Relaxed surfaces of AgZnBSiO5 (P65)

Miller indices refer to the conventional cell with roughly a = 14.8 Å, c = 4.9 Å. A slab's termination, or an adsorbate's site, needn't be the most stable one. Unless it was free, the lattice is the bulk crystal's, which may come from another functional.

A (20-21) slab (30 Ag, 30 B, 150 O, 30 Si and 30 Zn atoms), relaxed in r2SCAN with the first 89 atoms held:
270
Lattice="14.5535 0 0 7.2768 16.1132 0 0 0 36.9799" pbc="T T F"
O 10.04 3.752 15.445
Zn 17.12 10.24 15.376
Zn 6.857 3.378 15.493
O 5.425 4.628 15.516
O 18.211 14.184 15.49
O 6.382 1.519 15.583
O 3.398 6.306 15.55
O 10.022 10.904 15.594
O 13.27 11.064 15.644
O 13.632 8.392 15.825
O 8.198 12.445 15.806
O 11.686 13.694 15.782
B 5.139 1.038 15.934
O 18.194 11.828 15.928
O 9.128 0 15.994
Ag 6.408 9.284 15.958
B 3.531 7.559 16.087
Ag 6.737 6.334 16.168
Zn 11.567 11.851 16.231
B 9.414 4.338 16.515
Si 13.991 9.84 16.473
O 15.57 10.143 16.471
Si 17.4 15.02 16.625
Ag 15.422 12.375 16.704
O 8.172 3.887 16.904
O 10.144 8.09 17.037
O 4.541 1.404 17.113
O 10.013 5.404 17.135
O 3.619 7.695 17.449
Si 7.839 12.753 17.362
Ag 13.146 14.148 17.431
Zn 19.264 11.594 17.506
O 16.485 14.026 17.562
O 18.432 15.771 17.637
O 6.261 12.683 17.657
Ag 7.816 0.254 17.803
Si 9.561 6.811 17.816
O 7.924 6.969 17.836
Ag 8.685 9.596 17.849
O 5.345 9.751 17.759
O 8.392 14.219 17.804
O 13.438 9.943 18.001
O 11.808 11.658 18.202
O 8.561 11.671 18.369
Si 4.43 8.615 18.518
Si 4.992 1.754 18.636
Zn 7.697 3.385 18.696
B 12.945 11.033 18.668
O 6.629 1.737 18.794
B 8.885 14.625 19.016
B 18.3 16.014 18.979
O 4.514 3.254 19.051
O 18.19 11.776 19.177
Zn 10.263 12.067 19.267
Zn 17.12 13.367 19.302
O 10.935 1.198 19.416
Zn 6.857 6.505 19.42
O 10.04 6.88 19.372
O 5.425 7.755 19.442
O 6.382 4.646 19.509
O 17.952 9.433 19.477
O 10.022 14.031 19.52
O 13.27 14.191 19.57
O 4.409 0.708 19.708
O 8.198 15.572 19.732
O 13.632 11.52 19.751
O 9.128 3.127 19.92
B 5.139 4.165 19.86
Ag 6.408 12.411 19.884
O 18.194 14.955 19.854
B 18.084 10.687 20.014
Ag 6.737 9.462 20.095
Zn 11.567 14.978 20.158
B 9.414 7.465 20.441
Si 13.991 12.967 20.399
O 15.57 13.27 20.397
Si 10.124 2.034 20.551
Ag 15.422 15.502 20.631
O 8.172 7.015 20.831
O 4.541 4.532 21.039
O 10.144 11.217 20.963
O 10.013 8.532 21.062
Si 7.839 15.88 21.288
Ag 5.869 1.162 21.357
O 18.172 10.823 21.376
Zn 19.264 14.721 21.432
O 9.208 1.04 21.489
O 11.155 2.785 21.563
O 20.814 15.81 21.583
O 17.545 8.149 7.677
B 3.355 6.938 7.891
O 3.683 5.773 8.148
O 15.509 9.815 8.057
Ag 9.361 4.062 8.324
O 8.934 6.072 8.305
Ag 13.58 10.365 8.495
O 9.088 1.951 8.554
Si 16.564 8.949 8.834
Ag 5.506 0.385 8.904
Ag 7.094 2.84 9.061
O 6.316 6.6 9.212
O 15.761 13.435 9.202
B 16.419 14.491 9.188
O 17.181 15.536 9.151
Ag 10.15 9.441 9.311
Si 7.894 6.52 9.426
O 11.743 10.875 9.479
Si 9.012 0.805 9.645
O 3.746 1.33 9.582
Zn 4.958 5.377 9.653
O 17.644 9.795 9.739
O 7.568 0.083 9.801
O 16.01 7.754 9.782
O 5.327 3.525 9.93
O 8.452 8.077 9.928
Si 4.399 2.33 10.626
O 11.641 4.82 10.584
O 8.127 5.58 10.795
Ag 14.377 9.088 10.771
Zn 14.803 12.88 10.806
B 18.023 9.776 11.048
Si 12.087 11.297 11.017
O 9.603 1.258 11.098
Zn 17.019 6.969 11.201
B 8.864 8.285 11.242
O 13.754 11.31 11.229
O 3.72 5.541 11.286
Zn 9.958 5.559 11.304
B 12.616 4.888 11.353
O 11.636 12.834 11.391
Zn 6.641 0.069 11.547
O 3.382 3.192 11.597
O 13.531 14.269 11.558
O 5.438 1.547 11.665
O 13.077 7.463 11.75
O 9.919 7.562 11.746
O 18.237 10.994 11.662
O 18.152 8.611 11.779
O 8.191 9.23 11.963
B 12.314 13.827 12.038
B 3.563 4.441 12.112
O 13.626 4.969 12.148
O 11.495 10.3 12.12
O 16.303 12.869 12.053
Ag 6.669 6.01 12.273
B 9.186 1.328 12.405
Zn 11.532 8.443 12.386
Ag 6.608 3.091 12.499
O 15.581 6.784 12.572
Si 14 6.54 12.69
Si 17.338 11.822 12.713
O 8.124 0.574 12.848
O 10.204 4.877 13.098
Ag 15.821 8.821 13.197
O 11.802 14.378 13.193
O 9.844 2.187 13.257
Zn 4.649 8.436 13.415
O 3.625 4.576 13.491
Si 7.792 9.577 13.496
Ag 13.669 11.016 13.495
O 16.46 10.786 13.636
O 6.205 9.506 13.73
O 18.318 12.656 13.708
Ag 15.155 13.551 13.73
O 5.318 6.626 13.789
Si 9.539 3.652 13.897
O 7.922 3.896 13.947
O 8.339 11.056 13.91
Ag 8.962 6.506 14.023
O 13.533 6.672 14.236
O 11.747 8.237 14.361
Si 4.426 5.486 14.57
O 8.505 8.542 14.559
Zn 7.728 0.299 14.724
Si 12.257 14.743 14.706
B 12.938 7.768 14.827
O 13.897 14.763 14.889
O 4.503 0.13 15.129
B 8.873 11.482 15.094
B 18.262 12.887 15.052
O 18.187 8.638 15.225
Zn 10.277 8.96 15.338
O 1.123 1.229 21.75
Ag 7.784 3.313 21.743
Si 9.531 9.942 21.692
Ag 8.89 12.831 21.706
O 19.845 12.807 21.69
O 7.92 10.083 21.778
O 13.428 13.092 21.927
O 11.759 14.757 22.214
O 8.658 14.854 22.284
Si 18.968 11.655 22.524
Si 4.904 4.948 22.567
Zn 7.804 6.3 22.599
B 12.974 14.22 22.567
O 6.494 4.724 22.78
B 11.146 3.082 22.886
B 1.579 1.325 23.037
O 4.559 6.465 23.013
O 18.113 14.875 23.027
Zn 9.917 0.44 23.252
O 2.883 1.024 23.345
O 11.403 4.341 23.35
O 10.077 10.037 23.269
Ag 6.606 13.395 23.265
O 6.603 7.669 23.353
Zn 6.84 9.601 23.37
O 5.336 10.714 23.408
Zn 10.275 15.129 23.428
O 6.102 1.401 23.459
O 18.027 12.548 23.536
O 13.795 14.824 23.495
O 3.925 4.023 23.578
Ag 13.244 0.184 23.848
O 10.878 2.08 23.788
O 9.128 5.509 23.83
B 5.333 7.341 23.757
Zn 4.353 2.063 23.977
B 18.089 13.859 23.956
O 15.212 1.532 24.055
Ag 10.774 8.194 24.181
B 9.272 10.789 24.152
Si 6.795 0.127 24.257
O 16.192 3.826 24.294
O 9.567 12.11 24.337
O 8.369 0.423 24.398
Si 10.601 5.164 24.539
Ag 8.475 2.672 24.601
B 2.88 4.307 24.58
O 8.211 10.185 24.702
O 4.814 7.861 24.896
O 7.549 14.007 24.991
O 11.332 6.451 25.067
Si 15.241 2.774 25.185
Ag 7.595 5.161 25.165
O 18.162 14.146 25.298
O 10.083 14.405 25.291
Zn 11.975 2.501 25.429
Si 8.948 13.248 25.383
O 13.737 3.142 25.499
O 6.071 0.125 25.715
O 11.933 0.515 25.668
O 10.388 4.004 25.761
O 3.186 4.774 25.79
O 4.359 1.759 25.921
Ag 2.191 0.211 26.128
O 5.97 4.526 26.127
B 5.598 1.292 26.281
O 18.577 9.865 26.345
B 19.29 10.921 26.252
O 5.551 11.867 26.267
Si 5.077 8.474 26.399
Zn 7.485 10.713 26.421
Si 18.77 15.247 26.356
O 1.598 2.31 26.472
O 6.495 9.153 26.659
O 8.386 12.445 26.73
Zn 6.609 13.553 26.668
Zn 4.499 5.659 26.901
Zn 3.283 3.09 27
O 6.404 2.011 27.111
Zn 9.101 3.789 27.168
O 19.835 14.604 27.338
O 17.423 15.683 27.323
O 4.574 7.407 27.447
B 9.938 0.814 27.542
Si 6.189 3.619 27.489
O 9.807 2.023 27.761
O 4.685 3.859 28.123
O 7.577 4.062 28.175

A (0001) slab (18 Ag, 18 B, 90 O, 18 Si and 18 Zn atoms), relaxed in r2SCAN with the first 68 atoms held:
162
Lattice="14.5535 0 0 -7.2768 12.6037 0 0 0 29.0941" pbc="T T F"
Ag 0.868 7.278 11.52
O -0.648 10.259 11.546
O -2.868 8.885 11.62
Zn 4.71 6.168 11.659
O 3.658 9.45 11.696
O 3.398 3.25 11.855
B -1.609 5.006 12.219
O -2.745 5.784 12.244
Si 7.839 7.164 12.269
Ag 6.737 2.887 12.356
O 8.561 5.69 12.383
O 10.013 1.557 12.533
O 6.261 6.926 12.456
Zn 0.42 11.609 12.496
O -2.763 11.286 12.692
B 3.531 3.896 13.056
O 3.637 5.27 13.081
Si 2.847 9.397 13.105
O 1.932 8.035 13.219
Ag -1.408 8.213 13.193
Zn 10.263 5.441 13.333
O 1.852 10.645 13.293
O -0.922 4.711 13.37
O 8.392 8.036 13.528
Si 9.561 2.233 13.942
B -2.138 11.494 13.893
O -0.895 12.089 13.917
Ag 6.408 5.325 14.029
O 7.924 2.345 14.056
O 10.144 3.719 14.129
O 3.619 3.154 14.206
Zn 2.567 6.436 14.169
O 3.878 9.354 14.365
B 8.885 7.598 14.729
Si -0.562 5.44 14.779
O 10.022 6.819 14.754
O -1.284 6.913 14.892
Ag 0.539 9.717 14.866
Zn 6.857 0.995 15.006
O 1.016 5.678 14.966
O -2.736 11.046 15.043
O 10.04 1.318 15.201
Si 4.43 3.207 15.615
O 3.64 7.334 15.59
B 3.746 8.708 15.566
Ag 8.685 4.391 15.702
O 5.345 4.569 15.729
O 5.425 1.959 15.802
Zn -2.987 7.163 15.842
O 8.198 7.893 15.879
O -1.115 4.568 16.038
O 8.172 0.515 16.427
B 9.414 1.11 16.402
Ag 0.868 7.278 16.539
Si -2.285 10.371 16.452
O -2.868 8.885 16.639
O -0.648 10.259 16.566
Zn 4.71 6.168 16.679
O 3.658 9.45 16.716
O 3.398 3.25 16.875
B -1.609 5.006 17.239
O -2.745 5.784 17.263
Si 7.839 7.164 17.288
Ag 6.737 2.887 17.376
O 8.561 5.69 17.402
O 6.261 6.926 17.476
Zn 0.42 11.609 17.515
O 10.013 1.557 17.552
O -2.719 5.383 6.937
O 8.632 5.892 6.885
O 6.086 7.003 6.919
Si 7.568 6.941 7.391
O 2.036 10.634 7.387
B -1.801 4.885 7.605
O 2.354 7.905 7.564
O 9.047 1.238 7.682
Ag 7.371 4.115 7.711
Zn 1.049 12.122 7.825
O 2.823 4.904 7.853
O -1.616 10.333 7.857
Zn 10.177 5.444 8.049
O -0.844 4.436 8.346
Si 2.328 9.342 8.251
O 10.132 3.63 8.525
B 3.041 3.876 8.507
Ag 5.296 5.905 8.539
Ag -1.543 8.406 8.469
O 8.083 7.908 8.55
O -0.67 12.255 8.799
Si 9.35 2.272 8.854
Zn 2.333 6.639 8.917
B -1.614 11.209 8.86
O 3.378 2.871 9.233
O 7.815 2.773 9.391
O 3.552 9.504 9.351
O -1.673 6.578 9.519
O 9.954 6.793 9.558
B 8.813 7.526 9.688
Si -0.623 5.376 9.753
O 0.918 5.765 9.873
Ag 0.562 9.52 9.906
Zn 6.84 1.093 9.978
O -2.489 11.146 9.978
O 9.985 1.568 10.196
O 4.925 4.727 10.286
O 3.662 7.366 10.435
B 3.64 8.757 10.509
Si 4.36 3.231 10.576
Ag 8.298 4.4 10.723
O 5.439 2.096 10.772
Zn -3.07 7.165 10.801
O 8.261 7.888 10.873
O -1.1 4.522 11.032
O 8.172 0.543 11.373
B 9.391 1.196 11.369
Si -2.264 10.394 11.409
O -2.735 11.313 17.7
B 3.531 3.971 18.047
O 3.427 5.346 17.952
Si 2.821 9.449 18.13
Ag -1.618 8.203 18.21
O 1.776 8.186 18.177
O 2.002 10.828 18.304
O -0.84 4.876 18.37
Zn 10.275 5.382 18.358
O 8.504 7.978 18.548
Si 9.517 2.22 18.936
Zn 2.208 6.466 18.897
B -2.085 11.403 18.903
O -0.905 12.087 19.009
O 7.901 2.128 19.117
O 3.806 3.323 19.198
O 10.018 3.694 19.207
O 3.805 9.127 19.41
B 8.781 7.146 19.641
O -0.671 7.268 19.729
Si -0.596 5.631 19.831
O 10.08 6.687 19.815
Ag 5.645 6.818 19.928
O -2.64 10.709 19.973
Ag 7.924 4.359 20.119
O 1.021 5.398 20.132
Zn 6.575 1.005 20.194
O 10.109 1.221 20.19
O 5.832 4.645 20.294
O 7.772 6.602 20.358
O 3.465 7.011 20.449
B 3.271 8.417 20.514
Ag 1.273 10.684 20.518
Si 4.681 3.516 20.615
B 9.172 0.73 20.922
O -1.718 5.26 20.913
Zn -2.878 6.75 20.909
O 5.382 2.126 20.975
Si -2.033 9.728 21.101
Zn 2.557 5.357 21.267
Ag 0.628 8.007 21.438
O 8.143 0.364 21.517
O -2.933 8.536 21.536
O 2.577 8.993 21.486
O -0.628 10.048 21.666
O 3.678 4.046 21.762

A (30-31) slab (24 Ag, 24 B, 120 O, 24 Si and 24 Zn atoms), relaxed in r2SCAN with the first 131 atoms held:
216
Lattice="14.5535 0 0 7.2768 19.637 0 0 0 30.7645" pbc="T T F"
O 3.637 5.105 11.463
Zn 10.263 5.408 11.494
O 3.64 8.355 11.491
Si 17.4 11.623 11.536
O 11.817 14.167 11.514
Zn 11.567 8.438 11.784
Ag 6.408 5.869 12.029
O 13.632 4.968 12.077
Ag 15.422 9.047 12.143
O 3.398 2.869 12.225
Si 13.991 6.517 12.423
O 15.57 6.813 12.36
O 18.432 12.561 12.377
Ag 15.093 13.178 12.421
O 5.425 1.219 12.527
B 3.531 4.205 12.501
Ag 13.146 10.929 12.5
O 10.04 0.346 12.633
Si 7.839 9.548 12.711
O 16.485 10.836 12.653
Zn 14.973 16.424 12.67
Ag 6.737 3.021 12.825
Zn 14.134 19.626 12.755
O 8.392 11.073 12.851
Si 12.269 14.814 12.937
O 6.261 9.539 13.014
O 11.79 16.367 13.044
Zn 4.71 8.441 13.084
O 13.906 14.829 13.096
O 13.659 17.822 13.214
O 10.144 4.914 13.326
B 9.414 1.134 13.564
B 18.3 13.067 13.643
O 5.345 6.686 13.7
B 12.416 17.422 13.655
O 3.619 4.61 13.808
Ag 8.685 6.552 13.82
O 11.808 8.643 13.753
O 18.211 14.425 13.812
O 13.438 6.923 13.899
O 8.561 8.689 13.914
O 16.405 16.416 13.921
O 8.172 0.77 14.036
O 10.013 2.303 13.959
B 8.885 11.713 13.957
O 11.686 14.004 14.196
Si 9.561 3.817 14.345
O 7.924 3.976 14.332
B 12.945 8.125 14.335
Zn 17.12 10.538 14.489
O 8.198 12.784 14.47
O 10.022 11.232 14.57
O 13.27 11.399 14.587
Si 4.43 5.725 14.672
O 3.637 8.955 14.685
Zn 10.263 9.258 14.715
O 18.194 12.204 14.713
O 11.817 18.016 14.736
Si 17.4 15.472 14.758
Zn 11.567 12.288 15.006
O 13.632 8.818 15.299
Ag 6.408 9.718 15.251
O 3.398 6.719 15.447
Ag 15.422 12.896 15.364
Si 13.991 10.366 15.644
O 15.57 10.662 15.582
O 18.432 16.41 15.599
Ag 15.093 17.027 15.642
O 5.425 5.068 15.749
B 3.531 8.054 15.723
Ag 13.146 14.779 15.722
Zn 7.697 0.636 15.892
O 10.04 4.196 15.855
Si 7.839 13.397 15.933
O 16.485 14.685 15.875
Zn 6.857 3.838 15.977
Ag 6.737 6.87 16.047
O 8.392 14.922 16.073
O 6.261 13.388 16.236
Si 12.269 18.663 16.158
O 4.514 0.579 16.265
Zn 4.71 12.29 16.305
O 13.906 18.678 16.317
O 6.382 2.034 16.436
O 10.144 8.763 16.547
B 9.414 4.983 16.785
B 5.139 1.634 16.876
O 5.345 10.536 16.922
B 18.3 16.916 16.865
O 3.619 8.46 17.03
Ag 8.685 10.401 17.041
O 11.808 12.493 16.975
O 18.211 18.275 17.034
O 9.128 0.629 17.143
O 13.438 10.772 17.121
O 8.561 12.538 17.136
O 10.013 6.152 17.18
B 8.885 15.563 17.179
O 8.172 4.62 17.257
O 11.686 17.853 17.418
Si 9.561 7.666 17.566
O 7.924 7.825 17.554
B 12.945 11.974 17.556
Zn 17.12 14.387 17.711
O 8.198 16.634 17.691
O 10.022 15.081 17.792
O 13.27 15.248 17.809
Si 4.43 9.574 17.894
O 18.19 12.804 17.907
Zn 10.263 13.107 17.937
O 18.194 16.053 17.934
O 4.541 2.228 17.958
Si 17.4 19.321 17.979
Zn 11.567 16.137 18.227
O 13.632 12.667 18.52
Ag 6.408 13.567 18.473
Ag 15.422 16.745 18.586
O 17.952 10.568 18.669
O 11.155 0.622 18.821
O 15.57 14.511 18.804
Ag 7.816 1.239 18.864
B 18.084 11.903 18.944
Si 13.991 14.215 18.866
Ag 13.146 18.628 18.943
O 5.425 8.917 18.971
Zn 7.697 4.485 19.114
O 10.04 8.045 19.076
O 16.485 18.534 19.097
Zn 6.857 7.687 19.198
Si 7.839 17.246 19.155
Ag 6.737 10.719 19.269
O 16.326 8.527 7.19
O 3.743 6.849 7.382
B 4.003 5.645 7.71
Ag 14.944 9.787 7.885
O 4.229 4.487 8.103
O 7.986 4.82 8.183
Si 17.237 7.843 8.284
O 11.215 10.24 8.36
Ag 9.851 8.757 8.572
Ag 6.858 2.973 8.744
O 13.697 11.052 8.868
O 3.667 8.83 9.132
Si 7.758 5.729 9.449
O 16.499 6.868 9.352
O 8.513 7.272 9.515
Si 12.142 10.897 9.452
Ag 14.443 7.854 9.653
Zn 14.846 12.304 9.654
O 6.202 6.052 9.815
Ag 6.111 0.274 9.905
O 11.743 12.412 9.941
Zn 4.868 4.658 9.984
O 9.909 1.23 10.059
O 4.1 1 10.183
O 13.768 13.673 10.314
Ag 9.04 3.028 10.44
B 3.702 9.244 10.435
O 11.709 4.45 10.544
O 16.43 12.487 10.602
B 12.465 13.42 10.551
O 17.499 18.264 10.64
B 8.911 7.866 10.722
O 18.298 10.587 10.673
O 5.61 3.097 10.77
O 8.444 5.055 10.828
B 16.721 17.256 10.787
O 12.231 10.004 10.853
O 15.955 16.294 10.971
Si 9.496 0.12 11.092
O 15.196 19.347 11.124
Zn 2.576 6.671 11.177
O 8.176 8.899 11.245
B 12.691 4.659 11.268
O 13.1 7.29 11.313
Si 4.53 1.955 11.38
O 10.026 7.38 11.376
O 8.227 18.94 18.93
O 4.264 4.462 19.325
Zn 19.426 16.178 19.34
Si 4.939 2.849 19.391
O 6.538 3.089 19.532
B 5.175 5.306 19.547
O 20.911 17.179 19.618
O 6.256 5.919 19.744
B 9.203 19.284 19.659
B 9.272 8.963 19.843
O 10.374 12.821 19.866
O 9.766 10.264 19.966
O 7.835 12.304 19.987
O 19.723 14.469 20.146
O 11.747 16.261 20.231
O 8.071 8.622 20.335
O 18.166 12.299 20.262
O 13.432 14.61 20.347
O 8.966 16.879 20.304
Ag 9.416 14.724 20.401
O 10.173 19.464 20.438
Si 9.331 11.756 20.521
B 13.006 15.872 20.626
O 4.277 2.245 20.682
O 13.809 19.592 20.651
Zn 16.455 18.339 20.97
Si 19.067 13.359 21.102
Zn 10.698 17.591 21.083
O 13.868 16.769 21.191
Zn 4.725 0.606 21.32
O 17.634 16.696 21.261
B 17.723 15.514 21.646
Si 13.813 18.333 21.747
Zn 7.258 12.302 21.993
O 17.902 14.294 21.981
O 9.053 11.864 22.122
O 5.496 12.693 22.154
O 12.214 18.528 22.249
O 15.258 18.481 22.43
